Relaxed structures: In0.5625Al0.1875Ga0.25As0.0625P0.6875Sb0.25/InP on InP(001)

Each layer is strained to the substrate's lattice, and an alloy is one quasirandom cell.

Bulk In0.5625Al0.1875Ga0.25As0.0625P0.6875Sb0.25, strained in its (001) plane (3 Al, 1 As, 4 Ga, 9 In, 11 P and 4 Sb atoms), relaxed in r2SCAN+rVV10:
32
Lattice="8.3226 0 0 0 8.3226 0 0 0 11.6851" pbc="T T T"
Al 0.072 4.167 0.745
In 0.048 8.319 0.712
Al 4.113 4.181 1.026
Ga 4.114 8.303 0.982
P 6.315 4.161 2.028
P 6.202 0.012 2.13
P 2.016 4.154 2.204
P 2.115 0.014 2.308
Ga 1.99 6.2 3.498
In 6.36 6.224 3.52
Ga 2.038 2.137 3.577
In 6.264 2.113 3.601
P 0.132 6.212 4.926
P 0.125 2.1 4.958
As 4.023 2.221 5.084
Sb 4.069 6.132 5.061
In 0.172 8.299 6.351
In 0.056 4.17 6.466
In 3.958 0.083 6.6
Al 4.106 4.093 6.706
P 6.204 4.14 7.885
Sb 6.312 0.015 8.002
P 2.108 4.239 8.036
P 1.964 8.219 8.153
In 1.963 2.102 9.463
In 6.351 6.072 9.55
Ga 1.968 6.192 9.464
In 6.366 2.249 9.579
P 0.129 6.105 10.997
P 0.047 2.216 11.096
Sb 4.045 6.223 11.085
Sb 4.125 2.094 11.17

A superlattice of the two layers (5 Al, 2 As, 7 Ga, 36 In, 41 P and 5 Sb atoms), relaxed in r2SCAN:
96
Lattice="8.3226 0 0 0 8.3226 0 0 0 35.1866" pbc="T T T"
Al 0.011 4.141 0.734
In 0.028 0.036 0.773
Ga 4.116 0.01 0.82
Al 4.134 4.157 0.772
P 6.248 4.131 1.957
P 6.14 0.039 2.085
P 2.059 4.143 2.057
P 2.163 0.023 2.231
Ga 2.022 6.183 3.393
In 6.315 6.216 3.43
Ga 2.074 2.15 3.491
In 6.22 2.121 3.564
P 0.129 6.207 4.806
P 0.131 2.105 4.863
Sb 4.057 6.124 5.019
As 4.007 2.224 5.064
In 0.168 8.293 6.268
In 0.057 4.176 6.391
In 3.953 0.075 6.563
Al 4.104 4.096 6.674
P 6.209 4.141 7.846
Sb 6.318 0.015 7.96
P 2.099 4.237 7.991
P 1.949 8.216 8.105
In 1.964 2.101 9.431
Ga 1.963 6.187 9.426
In 6.344 6.07 9.524
In 6.359 2.251 9.556
P 0.13 6.091 10.966
P 0.049 2.225 11.071
Sb 4.032 6.211 11.074
Sb 4.116 2.096 11.173
In 0.048 8.311 12.346
Al 0.081 4.168 12.429
Al 4.096 4.183 12.736
Ga 4.107 8.29 12.671
P 6.327 4.17 13.707
P 6.226 8.313 13.78
P 2.078 0.002 13.981
P 1.996 4.157 13.957
In 6.309 2.097 15.24
In 6.408 6.225 15.217
Ga 2.011 2.086 15.305
Ga 1.941 6.236 15.251
P 0.09 2.077 16.717
As 4.081 2.095 16.683
P 0.108 6.246 16.745
Sb 4.092 6.224 16.713
In 0.049 0.013 18.241
In 0.053 4.15 18.233
In 4.148 0.09 18.366
In 4.146 4.066 18.401
P 2.063 0.024 19.824
P 6.29 0.023 19.755
P 2.053 4.14 19.835
P 6.301 4.141 19.761
In 6.263 6.245 21.237
In 2.058 2.08 21.33
In 6.287 2.08 21.281
In 2.081 6.246 21.283
P 4.183 6.243 22.739
P 4.184 2.083 22.751
P 8.319 2.081 22.814
P 8.32 6.244 22.762
In 4.174 0 24.238
In 4.174 4.166 24.241
In 0 4.176 24.268
In 0 8.311 24.267
P 2.092 4.167 25.735
P 6.241 4.167 25.745
P 2.092 8.321 25.73
P 6.242 8.321 25.74
In 2.082 2.08 27.221
In 6.245 2.08 27.224
In 2.083 6.247 27.225
In 6.244 6.248 27.228
P 0 2.081 28.715
P 4.164 2.074 28.703
P 0 6.248 28.715
P 4.164 6.255 28.702
In 4.164 0 30.203
In 8.316 0.002 30.211
In 4.166 4.168 30.164
In 8.314 4.166 30.203
P 2.1 4.172 31.648
P 6.217 4.17 31.675
P 2.083 8.32 31.686
P 6.235 8.321 31.707
In 2.111 2.101 33.135
In 6.2 2.097 33.173
In 2.1 6.23 33.161
In 6.209 6.233 33.193
P 0.012 2.186 34.573
P 0.009 6.153 34.63
P 4.134 2.078 34.705
P 4.136 6.251 34.723
